Relaxed structures: amorphous Ge53Ti22Al6Te19 oxide

A learned potential made each cell by melting and quenching, and DFT then relaxed it at 0 K.

A cell of the glass, with its volume free (Al2Ge18O67Te6Ti8), relaxed in r2SCAN+rVV10:
101
Lattice="11.2091 0 0 0 11.2091 0 0 0 11.2091" pbc="T T T"
Te 6.513 8.406 0.39
O 2.811 7.298 0.477
O 2.26 0.015 0.584
O 1.524 4.665 0.581
Ge 10.107 9.884 0.704
O 6.151 10.226 0.811
Ge 7.575 2.879 0.863
Ge 4.776 4.694 1.108
O 6.432 4.114 1.33
O 9.198 8.596 1.537
Ti 9.046 6.797 1.595
O 7.061 1.439 1.706
O 11.187 10.738 1.736
O 3.722 3.516 1.89
O 10.521 5.842 1.868
O 4.811 6.247 1.851
O 3.728 9.518 1.919
Ge 1.696 10.245 1.94
O 8.792 3.468 2.09
Ge 0.793 4.978 2.139
O 4.36 0.763 2.18
O 1.437 8.513 2.245
Te 3.204 7.621 2.357
Ge 5.245 10.415 2.391
O 0.546 3.367 2.798
O 5.907 8.649 2.876
Ge 4.131 2.243 3.021
O 7.804 6.503 2.97
O 8.963 11.007 3.137
Ge 7.56 0.812 3.235
O 1.851 5.867 3.197
O 2.06 10.92 3.531
Te 7.876 4.031 3.698
O 6.224 11.041 3.777
Ge 7.001 7.813 3.956
O 5.431 2.798 4.1
O 2.844 2.205 4.225
Ge 1.218 2.84 4.326
O 7.985 2.115 4.449
O 9.548 4.326 4.481
O 8.452 8.562 4.572
Ge 9.184 10.128 4.672
O 0.198 1.504 4.826
Ge 0.951 11.089 4.848
O 11.056 6.605 4.942
O 10.891 9.886 4.921
Ge 1.531 6.036 5.064
O 3.014 6.968 5.201
O 6.052 7.204 5.285
O 1.439 4.233 5.393
Ge 9.891 5.571 5.745
O 8.43 11.071 5.898
O 6.542 4.205 6.037
Te 5.04 3.032 6.09
O 8.335 6.193 6.118
Al 7.807 1.425 6.221
O 1.791 11.032 6.367
O 6.034 1.47 6.476
Ti 6.575 6.061 6.627
O 1.623 6.114 7.013
Ge 3.245 6.965 7.046
O 10.544 4.687 7.053
O 4.63 5.755 7.094
O 3.462 8.716 7.162
O 8.628 2.254 7.449
O 1.05 2.501 7.384
Ti 1.022 4.348 7.694
Ti 2.376 9.993 7.823
Te 11.157 1.072 7.862
O 0.83 8.951 7.953
O 3.766 0.328 8.29
O 5.252 3.12 8.279
O 2.815 4.141 8.331
O 6.843 6.447 8.399
O 9.509 10.201 8.583
O 9.815 7.33 8.665
Ti 5.266 1.199 8.821
Ti 4.311 4.77 8.829
O 1.21 0.2 8.993
O 6.886 0.239 8.991
Al 8.848 2.917 9.013
O 3.324 6.742 8.96
Ge 10.633 8.838 8.958
O 8.836 4.646 9.099
Ti 8.442 6.312 9.321
O 10.409 2.02 9.367
O 0.426 4.423 9.442
O 2.858 9.589 9.738
Ge 8.157 10.523 9.7
O 7.655 8.855 10.117
Ti 2.802 0.566 10.206
Ge 3.415 7.996 10.195
O 2.107 2.333 10.346
O 5.162 8.208 10.33
O 4.557 1.259 10.438
O 7.9 2.539 10.449
O 4.561 4.741 10.6
O 11.005 8.989 10.675
Te 0.577 3.229 10.87
O 8.34 6.371 11.203
O 8.966 11.033 11.193

A cell of the glass, with its volume free (Al2Ge18O67Te7Ti7), relaxed in r2SCAN+rVV10:
101
Lattice="11.1049 0 0 0 11.1049 0 0 0 11.1049" pbc="T T T"
O 7.607 0.89 0.045
Ge 10.811 10.203 0.311
O 5.651 9.883 0.511
O 0.656 0.617 0.68
O 0.464 6.27 0.823
O 3.043 5.599 1.128
Ge 5.064 2.827 1.208
O 5.417 4.517 1.172
Te 9.843 5.006 1.253
Ti 4.764 6.213 1.289
O 7.775 8.716 1.415
O 0.348 9.015 1.427
Ti 10.629 1.776 1.528
O 9.644 0.002 1.613
O 3.522 2.17 1.729
Ge 7.89 0.603 1.758
O 4.344 8.135 1.852
O 3.317 10.456 1.912
O 10.932 3.632 2.04
O 8.166 4.572 2.102
O 6.421 2.228 2.18
Ti 6.134 9.013 2.282
O 8.808 2.018 2.391
O 6.342 6.792 2.395
Ge 0.154 7.677 2.51
O 10.036 6.337 2.65
O 6.754 10.758 2.684
Ti 3.001 0.848 2.918
O 1.883 7.586 3.077
Ti 3.211 8.959 3.086
Ge 7.654 3.24 3.154
O 1.126 1.157 3.277
O 4.309 5.842 3.402
Ge 6.252 5.877 3.892
O 10.438 8.411 3.932
O 7.345 8.6 3.961
O 4.944 9.065 4.035
O 4.324 1.246 4.107
O 6.383 4.158 4.082
O 2.492 10.335 4.224
Te 2.686 5.576 4.273
Al 8.904 7.807 4.429
O 10.051 1.054 4.544
O 8.969 3.445 4.549
O 8.157 6.142 4.531
O 7.258 1.611 4.621
Te 0.651 11.101 4.766
Ge 5.595 1.252 5.252
O 5.81 6.731 5.41
O 3.486 4.356 5.482
O 2.892 7.069 5.458
Te 6.197 8.594 5.501
Ge 8.764 4.857 5.565
Te 8.799 1.511 5.842
O 1.29 1.35 5.987
O 8.282 10.803 6.028
O 8.475 8.212 6.102
O 10.324 5.44 6.152
O 5.457 2.65 6.292
O 5.551 11 6.328
O 7.821 4.176 6.864
Ti 4.194 3.619 7.002
Ge 2.435 7.039 7.184
Ge 8.931 9.522 7.228
O 1.788 5.367 7.286
O 10.515 10.422 7.299
O 1.064 8.046 7.442
Ge 1.923 1.101 7.646
Ge 0.104 4.991 7.605
O 2.14 10.471 7.725
O 3.173 2.312 7.762
O 3.956 7.523 7.943
O 10.973 3.319 8.046
Al 6.246 10.939 7.963
O 5.236 4.712 8.076
O 7.485 9.723 8.226
Ge 6.973 4.803 8.288
O 7.64 6.433 8.344
O 9.792 8.329 8.34
Ge 0.658 9.563 8.28
O 6.927 1.391 8.385
Ge 9.215 6.855 9.022
O 10.534 5.723 9.054
O 5.002 10.466 9.068
O 1.03 1.295 9.156
Ge 0.311 2.785 9.711
O 7.523 3.882 9.669
O 2.349 6.495 9.698
Ge 3.818 7.471 9.713
Ti 6.988 2.129 9.983
O 0.679 9.632 9.997
O 1.469 3.937 10.383
O 3.253 8.962 10.434
O 9.269 9.943 10.473
O 5.131 6.811 10.639
Te 7.759 8.853 10.645
O 5.276 2.216 10.662
O 8.834 7.211 10.704
Te 4.149 10.598 10.726
O 10.147 2.487 10.883
Ge 1.771 5.539 11.056

A cell of the glass, with its volume free (Al2Ge18O65Te6Ti7), relaxed in r2SCAN+rVV10:
98
Lattice="11.2981 0 0 0 11.2981 0 0 0 11.2981" pbc="T T T"
O 2.442 8.028 0.07
Te 7.609 9.312 0.095
O 6.412 0.364 0.314
Ge 7.998 5.844 0.439
O 0.854 1.765 0.456
O 2.766 5.353 0.481
O 5.815 9.066 0.479
Ge 4.658 0.564 0.611
O 11.284 7.048 0.63
Te 2.263 3.37 0.733
Ge 4.658 5.672 0.846
Ge 7.51 1.637 0.92
O 9.359 1.505 0.977
Ge 10.749 2.737 0.975
O 0.517 4.23 1.079
O 6.503 5.665 1.325
O 7.395 3.264 1.585
O 9.228 5.487 1.654
O 4.576 4.222 1.956
Ge 10.302 6.837 2.032
O 4.32 6.857 2.219
O 3.445 9.365 2.158
O 4.076 0.716 2.273
O 9.378 8.284 2.298
O 7.649 0.619 2.467
Ge 6.176 4.012 2.634
O 10.686 2.502 2.831
Te 2.745 7.686 2.77
Ti 9.352 0.894 2.94
O 10.229 10.702 3.33
Ge 3.86 10.635 3.357
O 11.253 6.591 3.509
O 5.796 2.553 3.666
O 6.709 4.989 3.961
Ti 9.432 9.156 3.964
O 5.47 10.441 4.035
O 7.837 9.695 4.28
O 8.872 1.915 4.42
Ge 10.214 3.167 4.468
O 6.096 7.626 4.547
O 3.151 7.956 4.538
O 9.264 4.638 4.62
O 2.689 10.571 4.615
O 8.927 7.13 4.739
Ge 7.298 6.392 4.776
Te 6.595 1.487 4.965
O 0.38 4.41 5.035
Ge 10.473 5.911 4.967
Ge 6.235 9.273 5.14
O 10.42 9.117 5.625
O 4.902 1.26 5.877
O 10.922 2.321 5.874
Ti 2.817 9.278 6.034
O 2.39 2.368 6.121
O 4.717 4.13 6.147
O 7.159 2.824 6.22
O 7.238 5.782 6.428
O 4.677 9.263 6.421
Ge 1.049 3.435 6.54
O 10.808 6.576 6.602
Ge 4.024 2.582 6.664
Ge 6.369 4.311 6.733
O 7.15 9.468 6.679
O 2.105 7.782 6.887
O 1.947 4.797 7.139
Te 9.846 8.205 7.144
O 1.85 10.43 7.095
Al 10.208 1.883 7.447
O 10.26 0.166 7.491
Ge 2.184 6.355 7.821
O 0.388 2.691 8.121
O 8.942 2.889 8.109
Ge 0.43 10.695 8.084
Te 5.85 9.488 8.19
O 3.869 6.104 8.309
O 11.088 8.992 8.335
O 4.466 2.4 8.376
O 6.225 7.618 8.421
O 6.273 4.445 8.501
Ti 5.358 6.164 9.18
O 4.144 8.866 9.229
O 1.208 6.433 9.283
O 0.83 0.352 9.475
O 7.52 9.688 9.576
Ge 8.747 3.357 9.745
Al 0.79 2.076 9.807
Ti 5.423 3.031 9.791
O 2.089 3.275 10.169
O 8.39 5 10.243
O 7.343 2.423 10.392
O 10.352 2.972 10.454
O 5.072 4.614 10.564
O 4.841 6.93 10.83
Ti 1.479 6.589 11.039
Ti 4.062 8.895 10.967
O 3.75 10.732 11.017
O 8.07 7.467 11.068
O 4.573 2.165 11.188

A cell of the glass, with its volume free (Al2Ge18O67Te6Ti8), relaxed in r2SCAN+rVV10:
101
Lattice="10.9876 0 0 0 10.9876 0 0 0 10.9876" pbc="T T T"
Ge 6.521 0.933 0.11
O 7.594 10.41 0.065
O 4.936 4.805 0.245
O 0.783 7.318 0.193
O 6.646 2.685 0.35
O 10.712 10.131 0.27
O 9.421 4.272 0.454
Te 6.028 6.379 0.538
O 0.57 2.3 0.803
Ge 3.744 10.789 0.79
Te 2.483 7.166 1.132
O 4.725 9.395 1.265
Ge 10.171 3.101 1.5
O 9.6 7.747 1.469
O 9.29 1.528 1.644
Ge 10.419 0.113 1.723
Ge 6.393 3.605 1.835
O 1.833 5.509 1.794
O 6.773 5.356 1.924
O 6.426 0.46 1.991
O 6.965 8.367 2.235
O 3.276 0.608 2.29
O 4.115 6.833 2.584
O 2.046 8.378 2.589
Ge 5.905 9.761 2.587
O 9.091 10.282 2.587
O 4.848 3.348 2.653
Ge 8.665 8.576 2.669
O 7.689 3.003 2.847
O 0.661 0.31 2.93
O 10.605 3.966 2.95
O 2.041 2.918 3.126
Ti 7.819 1.238 3.253
Ti 1.285 4.623 3.271
Ti 2.15 1.246 3.594
Ge 3.541 8.135 3.594
O 4.643 9.465 3.876
O 7.056 10.238 4.085
Ge 4.48 3.494 4.341
O 9.044 8.034 4.263
O 9.159 1.254 4.416
O 6.384 1.637 4.542
O 3.198 4.805 4.535
O 0.824 5.821 4.573
O 3.604 2.085 4.986
O 0.813 1.519 5.234
O 3.014 7.687 5.253
O 5.664 4.173 5.39
Ge 10.297 0.571 5.505
O 9.01 5.746 5.521
Te 6.17 0.075 5.568
Ge 8.261 7.313 5.645
O 6.549 7.62 5.608
Ge 3.215 6.016 5.833
O 10.199 9.871 5.835
Ge 10.714 5.731 5.942
O 2.945 10.875 5.862
O 10.837 4.166 6.642
O 7.661 0.139 6.667
Al 0.502 2.601 6.685
O 4.67 6.104 6.855
O 0.136 7.236 6.871
Te 3.526 1.336 6.993
O 10.07 1.547 7.006
O 4.748 9.087 7.028
O 7.182 2.751 7.11
Ti 6.17 4.257 7.15
O 2.105 5.432 7.052
Ge 5.61 7.582 7.118
Ti 2.912 9.463 7.206
O 8.643 7.934 7.312
O 2.082 2.416 7.431
Ti 10.38 8.981 7.453
O 7.301 5.557 7.588
O 1.05 9.912 7.557
Ti 8.326 1.692 7.953
O 2.651 7.879 8.198
O 4.927 3.813 8.442
O 3.136 10.833 8.424
O 9.291 10.455 8.539
Te 1.549 6.406 8.632
O 6.326 7.581 8.718
Ge 7.974 6.697 8.869
O 9.019 2.927 9.046
O 9.595 5.891 9.019
Te 7.609 9.907 9.199
O 7.108 0.957 9.256
O 0.073 8.7 9.284
O 0.829 1.089 9.45
O 0.56 4.01 9.505
Ti 1.231 10.405 9.495
O 3.067 5.731 9.636
Ge 9.833 4.308 9.724
Ge 3.966 4.215 9.842
O 8.591 8.188 9.975
Al 1.314 2.598 10.24
O 3.018 2.881 10.322
O 7.33 5.774 10.332
O 4.822 0.66 10.695
Ge 10.279 8.343 10.915
O 2.406 10.111 10.888

A cell of the glass, with its volume free (Al2Ge18O67Te7Ti7), relaxed in r2SCAN+rVV10:
101
Lattice="11.259 0 0 0 11.259 0 0 0 11.259" pbc="T T T"
O 6.151 2.239 0.18
Ge 11.253 4.414 0.176
Te 1.423 8.593 0.22
Ge 5.781 0.557 0.419
Ti 0.405 1.025 0.528
O 4.006 3.865 0.598
Ge 8.298 5.516 0.598
O 2.157 0.828 0.731
O 9.668 4.452 0.921
O 6.904 4.512 1.025
O 1.272 5.186 1.071
O 3.039 9.247 1.245
O 0.461 9.946 1.343
O 6.968 10.735 1.286
Ge 2.914 4.811 1.539
O 8.401 7.023 1.477
Ge 3.297 11.019 1.57
O 4.763 0.645 1.95
O 10.64 0.939 2.036
O 3.571 6.336 2.038
O 8.149 2.149 2.375
O 2.718 3.771 2.969
Ge 1.118 9.799 3.028
Te 6.57 2.841 3.12
O 1.435 8.085 3.141
Ge 8.552 6.946 3.222
O 2.458 10.912 3.198
Ge 9.601 1.573 3.253
Al 2.912 7.211 3.388
O 9.562 5.579 3.512
O 6.792 6.883 3.618
O 9.421 8.415 3.583
O 10.418 2.93 3.961
O 4.151 8.307 3.957
O 7.509 4.087 4.228
O 8.964 0.351 4.352
O 6.406 1.472 4.444
O 6.661 9.612 4.354
O 0.077 10.169 4.417
O 4.98 4.683 4.543
Ge 5.786 8.123 4.484
O 2.503 5.933 4.687
Te 3.221 4.055 4.786
Ti 9.681 4.329 4.882
Ge 10.431 8.759 4.972
Ti 7.306 11.207 4.96
Ti 6.604 5.39 5.413
O 0.409 7.702 5.611
O 8.315 6.264 5.708
O 3.738 0.323 5.806
O 11.04 5.04 5.848
O 5.731 7.013 5.877
Te 3.13 9.791 6.044
O 8.965 3.229 6.224
Ti 1.139 6.157 6.205
O 9.298 8.935 6.312
O 4.8 9.154 6.548
O 2.237 4.456 6.688
O 7.24 11.07 6.747
O 4.857 2.628 6.905
O 6.602 4.651 7.018
Ge 8.518 7.481 7.014
Ge 3.96 1.199 7.344
Al 5.38 7.77 7.604
Ge 9.621 2.816 7.766
O 2.611 10.03 7.832
O 2.43 1.756 7.947
O 1.601 6.767 7.872
O 7.113 7.913 7.891
O 0.043 3.216 8.02
Ge 6.085 3.31 7.989
O 4.346 6.402 7.961
O 9.815 6.748 7.954
O 9.544 1.081 8.059
Ti 1.789 3.446 8.134
O 7.179 2.023 8.344
Ti 7.861 0.342 8.354
O 4.713 0.218 8.564
O 8.889 3.961 8.895
Ge 2.926 6.186 8.909
O 8.985 10.004 9.007
Te 10.886 10.14 9
Ge 9.584 5.555 9.196
O 4.764 8.689 9.263
O 5.305 3.837 9.418
O 2.5 4.545 9.399
Ge 3.734 10.196 9.386
O 11.139 5.42 9.993
O 2.073 9.84 10.141
O 7.098 11.18 10.139
O 8.329 6.151 10.241
O 11.014 8.714 10.222
O 10.88 0.198 10.338
O 3.051 7.094 10.445
O 5.559 6.012 10.707
O 6.862 8.439 10.838
O 4.402 10.836 10.998
Ge 5.598 3.985 11.135
Te 4.947 7.688 11.101
O 0.364 2.739 11.179
Te 8.016 9.827 11.203

A cell of the glass, with its volume free (Al2Ge18O67Te6Ti8), relaxed in r2SCAN+rVV10:
101
Lattice="11.2742 0 0 0 11.2742 0 0 0 11.2742" pbc="T T T"
O 1.16 4.072 0.147
O 5.699 5.68 0.258
O 2.72 1.526 0.444
O 2.686 6.578 0.367
Ge 5.753 7.361 0.492
Ti 3.098 8.347 0.543
O 10.114 2.518 0.605
O 0.078 7.785 0.612
O 8.517 0.108 0.662
O 7.388 7.869 0.781
Ge 7.777 9.681 0.805
O 0.61 10.895 0.836
Ge 1.827 5.312 1.196
O 3.682 10.332 1.191
Ge 2.25 0.1 1.362
O 9.411 9.172 1.385
O 7.508 2.278 1.492
Ge 9.161 1.48 1.6
Te 9.868 7.332 1.743
O 4.695 7.969 1.795
O 6.516 10.255 1.966
O 2.113 8.671 2.159
O 0.488 5.747 2.287
O 2.737 4.704 2.602
Ti 4.979 9.699 2.692
O 1.876 0.55 2.985
O 9.933 1.116 3.089
O 6.69 5.678 3.212
O 10.813 8.097 3.31
O 8.439 7.619 3.497
O 0.76 3.136 3.595
Ge 1.311 8.26 3.617
Te 5.204 4.655 3.788
Ge 1.326 4.869 3.804
O 4.147 10.814 3.929
O 5.712 8.7 4.063
Ge 10.821 2.107 4.256
Ti 6.673 7.261 4.326
O 1.958 6.851 4.382
O 4.63 6.324 4.471
Ti 2.646 0.24 4.606
O 1.323 9.682 4.728
Ge 9.379 8.465 4.75
O 9.751 10.177 4.793
O 11.196 5.214 4.859
O 3.076 1.929 5.097
O 9.485 2.865 5.119
O 0.432 0.888 5.262
O 2.663 4.607 5.254
O 5.97 4.034 5.427
O 7.811 8.522 5.679
Ge 11.226 10.503 5.661
O 10.552 7.779 5.906
O 6.836 6.441 6.026
Ti 3.303 6.522 6.013
Ge 0.117 6.214 6.238
O 7.354 1.38 6.324
Ge 2.684 3.15 6.273
O 3.647 8.346 6.412
O 2.71 10.992 6.54
Ge 8.687 2.508 6.635
Ti 6.27 4.971 7.043
O 4.511 5.694 7.029
O 1.66 6.526 6.996
Te 5.764 0.668 7.063
O 1.099 3.248 7.065
O 4.067 2.958 7.322
Ge 7.523 7.726 7.278
O 0.002 10.119 7.345
O 7.95 3.882 7.385
O 10.259 5.599 7.401
O 9.976 1.687 7.56
Te 2.7 9.472 7.607
O 6.678 10.629 7.949
O 6.031 8.15 8.094
O 8.787 8.776 8.056
Ge 0.016 2.597 8.283
O 7.619 6.194 8.256
Te 10.555 8.421 8.507
O 4.111 10.209 8.645
O 5.523 1.504 8.802
O 5.774 4.43 8.886
Ti 9.218 5.435 8.865
Ge 4.649 3.057 9.038
Ti 5.746 9.471 9.228
O 10.329 3.738 9.268
O 0.94 1.779 9.531
O 9.831 6.893 9.687
O 3.183 3.511 9.819
O 10.469 9.678 9.935
O 8.035 1.92 10.01
Al 9.232 3.112 10.52
Al 6.501 4.562 10.524
O 8.253 4.59 10.462
O 6.995 9.923 10.487
O 4.757 8.29 10.58
O 1.968 9.108 10.564
Ge 1.923 2.678 10.701
O 5.681 3.004 10.898
Te 6.722 1.365 11.221
Ge 0.349 9.415 11.244
